Relaxed point defects in TaGaPt (F-43m)

Each is one defect in a periodic cell, named by the atoms that it adds and removes. Nearby atoms may have rearranged, and its site needn't be the most stable one. Unless it was free, the lattice is the bulk crystal's, which may come from another functional.

One Ga vacancy (Ga19Pt20Ta20), relaxed in r2SCAN:
59
Lattice="-3.0091 6.0182 9.0273 6.0182 12.0364 12.0364 6.0182 0 -18.0546" pbc="T T T"
Pt 4.517 1.508 -13.534
Ga 6.024 3 -12.034
Pt 4.519 4.521 -10.533
Ga 6.035 6.022 -9.027
Pt 4.523 7.516 -7.512
Ta 3.007 3.007 -6.017
Ga 3.01 6.019 -5.999
Ta 6.018 6.006 -6.018
Ta 9.002 9.028 -6.017
Pt 4.507 4.505 -4.508
Pt 7.514 7.516 -4.524
Ga 3.003 2.999 -2.993
Ta 3.007 6.013 -3.005
Ga 6.001 6.022 -3.009
Ta 6.017 9.027 -3.035
Ga 6.037 12.035 -3.01
Ta 9.031 12.042 -3.007
Pt 1.498 4.51 -1.501
Pt 4.511 7.514 -1.499
Pt 7.529 10.528 -1.508
Ga -0.002 3.018 0.006
Ga 2.99 6.017 0.001
Ta 3.008 9.03 -0.002
Ga 6.024 9.018 -0.016
Ta 6.02 12.031 -0.004
Ga 9.027 12.036 0
Ta 9.027 15.052 0
Pt 1.499 7.532 1.498
Pt 4.52 10.523 1.499
Pt 7.519 13.545 1.498
Ta 0.026 3.01 3.008
Ga 0 6.015 2.992
Ta 3.009 6.03 3.009
Ga 3.009 9.027 3.009
Ta 6.02 9.025 3.008
Ga 6.018 12.037 2.99
Ta 9.023 12.042 3.007
Ga 9.011 15.055 3.003
Pt 1.515 4.52 4.505
Pt 4.519 7.532 4.52
Pt 7.528 16.558 4.516
Ta 0.016 5.999 6.001
Ta 3.01 9.03 6.02
Ta 6.001 12.056 6.002
Ga 6.02 15.054 6.012
Pt 1.507 7.514 7.518
Pt 4.508 10.54 7.523
Pt 7.522 13.533 7.517
Ta -2.992 6.037 9.044
Ga 3.003 9.018 9.025
Ta 2.993 12.017 9.045
Ga 6.018 12.036 9.027
Ta 6.018 15.039 9.027
Ta 0.001 9.027 9.053
Pt 1.494 10.538 10.541
Pt 4.514 13.533 10.538
Ga 3.009 12.033 12.053
Pt 4.508 16.558 13.538
Ga 3.025 15.055 15.052
